Relaxed structures: I4/mmm La2O2Te(103) on F-43m GaSb(110)

3 cells of La2O2Te(103) on 4 of GaSb(110), with [33-1] along [1-1-1]; the film is strained by −1.0% and −3.9% in the plane and +2.3% along its normal. The learned potential PET-MAD placed the film on the substrate, for up to three pairs of terminations. DFT then relaxed up to 6 Å on each side of the interface, with the rest of the substrate held and the rest of the film rigid, and the same atoms of each slab alone.

The interface (44 Ga, 42 La, 42 O, 44 Sb and 21 Te atoms), relaxed in r2SCAN+rVV10:
193
Lattice="8.6404 6.1097 0 -8.6404 6.1097 0 0 0 57.6" pbc="T T F"
Sb -2.166 1.736 6.832
Sb 2.155 1.736 6.832
Sb -2.166 7.846 6.832
Sb 2.155 7.846 6.832
Ga -0.007 0.458 7.612
Ga -4.328 6.568 7.612
Ga -0.007 6.568 7.612
Ga 4.313 6.568 7.612
Ga -2.155 3.026 9.169
Ga 2.165 3.026 9.169
Ga -2.155 9.136 9.169
Ga 2.165 9.136 9.169
Sb -4.317 4.568 9.297
Sb 0.003 4.568 9.297
Sb 4.323 4.568 9.297
Sb 0.003 10.677 9.297
Ga 0.003 0.015 11.44
Sb -2.157 1.552 11.405
Sb 2.163 1.552 11.405
Ga -4.317 6.124 11.44
Ga 0.003 6.124 11.44
Ga 4.323 6.124 11.44
Sb -2.157 7.662 11.405
Sb 2.163 7.662 11.405
Ga -2.16 3.055 13.586
Ga 2.16 3.055 13.586
Sb -4.32 4.582 13.586
Sb 0 4.582 13.586
Sb 4.32 4.582 13.586
Ga -2.16 9.165 13.586
Ga 2.16 9.165 13.586
Sb 0 10.692 13.586
Ga 0 0 15.746
Sb -2.16 1.527 15.746
Sb 2.16 1.527 15.746
Ga -4.32 6.11 15.746
Ga 0 6.11 15.746
Ga 4.32 6.11 15.746
Sb -2.16 7.637 15.746
Sb 2.16 7.637 15.746
Ga -2.16 3.055 17.906
Ga 2.16 3.055 17.906
Sb -4.32 4.582 17.906
Sb 0 4.582 17.906
Sb 4.32 4.582 17.906
Ga -2.16 9.165 17.906
Ga 2.16 9.165 17.906
Sb 0 10.692 17.906
Ga 0 0 20.066
Sb -2.16 1.527 20.066
Sb 2.16 1.527 20.066
Ga -4.32 6.11 20.066
Ga 0 6.11 20.066
Ga 4.32 6.11 20.066
Sb -2.16 7.637 20.066
Sb 2.16 7.637 20.066
Ga -2.16 3.055 22.227
Ga 2.16 3.055 22.227
Sb -4.32 4.582 22.227
Sb 0 4.582 22.227
Sb 4.32 4.582 22.227
Ga -2.16 9.165 22.227
Ga 2.16 9.165 22.227
Sb 0 10.692 22.227
Sb 2.172 7.586 24.319
Sb 6.468 7.59 24.312
Ga 0.005 0.016 24.365
Sb 2.173 1.542 24.398
Ga -4.329 6.114 24.386
Ga 0.012 6.096 24.407
Sb -2.17 7.627 24.373
Ga 4.314 6.035 24.482
Ga -2.099 3.114 26.33
Ga 2.127 9.157 26.392
Sb -4.321 4.501 26.484
Ga -2.301 9.112 26.548
Sb -0.087 10.595 26.455
Ga 2.238 2.996 26.616
Sb 0.089 4.57 26.573
Sb 4.301 4.669 26.809
Ga 0.011 0.292 28.207
Sb -2.01 1.862 28.583
Ga -4.195 5.871 28.723
Ga -0.026 6.224 28.661
Sb -2.197 7.66 28.714
Sb 2.024 8.012 28.718
Ga 4.339 6.721 28.764
Sb -6.362 7.498 28.779
O -4.16 5.002 30.497
O 4.504 6.719 30.761
Te -0.356 4.942 31.116
O -4.077 9.054 31.244
La -3.238 2.925 31.42
La -6.411 4.927 31.63
La -3.192 7.057 31.732
La 2.299 2.886 31.762
La 2.262 6.931 31.761
La 5.447 4.881 31.903
Te -0.49 0.863 31.984
Te -0.424 9.001 32.038
O 3.299 9.012 32.356
O -5.431 6.887 32.461
O 3.185 4.943 32.587
O -6.746 4.89 33.997
O 1.855 2.859 34.083
O 1.87 6.96 34.074
Te -3.055 4.875 34.499
La -0.389 2.818 34.815
La -5.887 6.916 34.828
La -0.375 6.979 34.819
La 2.771 8.997 34.805
La -0.373 11.001 34.804
La 2.739 4.903 34.924
Te 5.468 6.924 34.855
Te -3.167 8.954 34.9
O 0.539 0.814 35.64
O 0.483 4.901 35.591
O 0.56 8.98 35.651
O -0.864 2.861 37.14
O -0.864 6.934 37.14
O -0.864 11.007 37.14
La -3.098 2.869 37.863
Te 2.778 2.864 37.902
Te -5.863 4.901 37.902
La 5.543 4.906 37.863
La -3.098 6.942 37.863
Te 2.778 6.937 37.902
La 0.018 0.821 37.957
La 0.018 4.894 37.957
La 0.018 8.967 37.957
O -2.221 4.898 38.679
O 6.42 6.935 38.679
O -2.221 8.971 38.679
O -3.579 2.86 40.2
O 5.062 4.897 40.2
O -3.578 6.934 40.2
La 2.828 4.906 40.922
La -5.812 6.942 40.922
La 2.828 8.979 40.922
Te 0.063 2.864 40.962
La -2.697 4.894 41.016
Te 0.063 6.937 40.962
La 5.944 6.93 41.016
La -2.697 8.967 41.016
Te 0.063 11.01 40.962
O 3.705 2.862 41.739
O -4.935 4.898 41.739
O 3.705 6.935 41.739
O 2.348 4.897 43.259
O -6.293 6.934 43.259
O 2.348 8.97 43.259
La 0.113 0.833 43.981
Te -2.651 2.864 44.021
La 0.113 4.906 43.981
Te 5.989 4.901 44.021
Te -2.651 6.937 44.021
La 0.113 8.979 43.981
La 3.229 2.857 44.076
La -5.411 4.894 44.076
La 3.229 6.93 44.076
O 0.991 2.862 44.798
O 0.991 6.935 44.798
O 0.991 11.008 44.798
O -0.353 0.828 46.3
O -0.353 4.901 46.3
O -0.353 8.974 46.3
La -2.586 4.902 46.971
La 6.054 6.939 46.971
La -2.587 8.975 46.971
La 0.552 2.864 47.139
Te 3.296 4.899 47.093
Te -5.344 6.936 47.093
La 0.551 6.937 47.139
Te 3.296 8.972 47.093
La 0.552 11.011 47.139
O -1.721 2.864 47.803
O 6.92 4.901 47.803
O -1.721 6.937 47.803
O -3.028 4.902 49.33
O 5.612 6.938 49.33
O -3.028 8.975 49.33
Te 0.595 0.832 50.106
La -2.111 2.865 50.083
La 3.42 2.869 50.115
La -5.22 4.906 50.115
Te 0.595 4.905 50.106
La 6.53 4.902 50.083
La -2.111 6.938 50.083
La 3.42 6.942 50.115
Te 0.595 8.979 50.106
O 4.301 4.901 50.831
O -4.339 6.937 50.831
O 4.301 8.974 50.831

The strained slab of I4/mmm La2O2Te(103) alone (42 La, 42 O and 21 Te atoms), relaxed in r2SCAN+rVV10:
105
Lattice="8.6404 6.1097 0 -8.6404 6.1097 0 0 0 33.6" pbc="T T F"
O -4.093 4.88 6.891
O 4.548 6.917 6.891
O -4.092 8.953 6.891
Te -0.384 0.807 7.649
La -3.202 2.844 7.603
Te -0.384 4.88 7.649
La 5.439 4.881 7.603
La -3.202 6.918 7.603
Te -0.384 8.953 7.648
La 2.325 2.844 7.663
La -6.314 4.88 7.662
La 2.326 6.917 7.662
O 3.245 4.88 8.403
O -5.395 6.917 8.403
O 3.245 8.953 8.403
O 1.919 2.843 9.946
O -6.721 4.88 9.946
O 1.919 6.916 9.946
La -0.355 2.843 10.622
La -0.355 6.916 10.622
La -0.354 10.989 10.622
Te -3.107 4.88 10.653
Te 5.534 6.916 10.653
Te -3.107 8.953 10.652
La 2.788 4.88 10.767
La -5.852 6.916 10.767
La 2.788 8.953 10.767
O 0.549 0.806 11.467
O 0.549 4.879 11.467
O 0.549 8.952 11.467
O -0.814 2.843 12.975
O -0.814 6.916 12.975
O -0.814 10.989 12.975
Te 2.828 2.846 13.737
La -3.048 2.852 13.697
Te -5.812 4.883 13.737
La 5.593 4.888 13.697
La -3.048 6.925 13.697
Te 2.828 6.919 13.737
La 0.068 0.803 13.791
La 0.068 4.876 13.791
La 0.068 8.949 13.791
O -2.171 4.88 14.513
O 6.47 6.917 14.513
O -2.171 8.954 14.513
O -3.528 2.843 16.034
O 5.112 4.879 16.034
O -3.528 6.916 16.034
Te 0.113 2.846 16.796
La 2.878 4.888 16.756
La -5.762 6.925 16.756
Te 0.113 6.919 16.796
La 2.878 8.961 16.756
Te 0.113 10.992 16.796
La -2.646 4.876 16.851
La 5.994 6.912 16.851
La -2.646 8.949 16.851
O 3.755 2.844 17.573
O -4.885 4.88 17.573
O 3.755 6.917 17.573
O 2.398 4.879 19.093
O -6.243 6.916 19.093
O 2.398 8.952 19.093
La 0.164 0.815 19.815
La 0.164 4.888 19.815
La 0.164 8.961 19.815
Te -2.601 2.846 19.855
La 3.28 2.839 19.91
La -5.361 4.876 19.91
Te 6.039 4.883 19.855
Te -2.601 6.919 19.855
La 3.28 6.912 19.91
O 1.041 2.844 20.632
O 1.041 6.917 20.632
O 1.041 10.99 20.632
O -0.303 0.81 22.134
O -0.303 4.883 22.134
O -0.303 8.957 22.134
La -2.536 4.884 22.806
La 6.104 6.921 22.806
La -2.536 8.957 22.806
Te 3.346 4.881 22.927
Te -5.294 6.918 22.927
Te 3.346 8.954 22.927
La 0.602 2.846 22.973
La 0.602 6.92 22.973
La 0.602 10.993 22.973
O -1.67 2.846 23.637
O -1.67 6.919 23.637
O -1.67 10.992 23.637
O -2.978 4.884 25.164
O 5.663 6.92 25.164
O -2.978 8.957 25.164
Te 0.645 0.815 25.94
La -2.06 2.847 25.918
La 3.471 2.852 25.95
La -5.17 4.888 25.95
Te 0.645 4.888 25.94
La 6.58 4.884 25.918
La -2.06 6.92 25.918
La 3.471 6.925 25.95
Te 0.645 8.961 25.94
O 4.352 4.883 26.665
O -4.289 6.92 26.665
O 4.352 8.956 26.665
